Relaxed structures: Im-3m W(111) on I4/mmm WSi2(110)

1 cell of W(111) on 1 of WSi2(110), with [1-10] along [1-11]; the film is strained by +1.4% and +0.7% in the plane and −0.6% along its normal. The learned potential PET-MAD placed the film on the substrate, for up to three pairs of terminations. DFT then relaxed up to 6 Å on each side of the interface, with the rest of the substrate held and the rest of the film rigid, and the same atoms of each slab alone.

The interface (Si12W19), relaxed in r2SCAN+rVV10:
31
Lattice="4.508 0 0 -2.2313 3.917 0 0 0 38.4" pbc="T T F"
Si 3.411 0.643 7.211
Si -1.134 3.282 7.212
W 1.142 1.959 7.371
Si 2.262 1.307 9.495
Si 0.017 2.612 9.494
W 0.001 0.002 9.569
Si 3.393 0.648 11.773
W 1.138 1.959 11.773
Si -1.117 3.269 11.773
Si 0.016 2.61 14.016
W -2.222 3.911 14.024
Si 2.261 1.305 14.064
W 1.15 1.95 16.214
Si 3.435 0.622 16.332
Si -1.082 3.247 16.401
Si 2.212 1.33 18.265
W 4.457 0.025 18.672
Si -0.073 2.639 19.755
W 2.143 1.348 20.63
W 4.398 0.037 21.424
W -0.1 2.65 22.395
W 2.14 1.348 23.264
W 4.386 0.043 24.186
W -0.111 2.656 25.076
W 2.136 1.35 25.986
W 4.384 0.044 26.901
W -0.108 2.655 27.8
W 2.139 1.348 28.73
W 4.385 0.04 29.642
W -0.105 2.652 30.456
W 2.142 1.346 31.225

The strained slab of Im-3m W(111) alone (W13), relaxed in r2SCAN+rVV10:
13
Lattice="4.508 0 0 -2.2313 3.917 0 0 0 24" pbc="T T F"
W 2.163 1.333 6.822
W 4.406 0.029 7.538
W -0.075 2.634 8.252
W 2.167 1.331 9.287
W 4.415 0.024 10.16
W -0.074 2.634 11.069
W 2.172 1.328 12.001
W 4.42 0.022 12.916
W -0.072 2.632 13.815
W 2.175 1.326 14.744
W 4.421 0.017 15.657
W -0.069 2.63 16.471
W 2.178 1.324 17.24
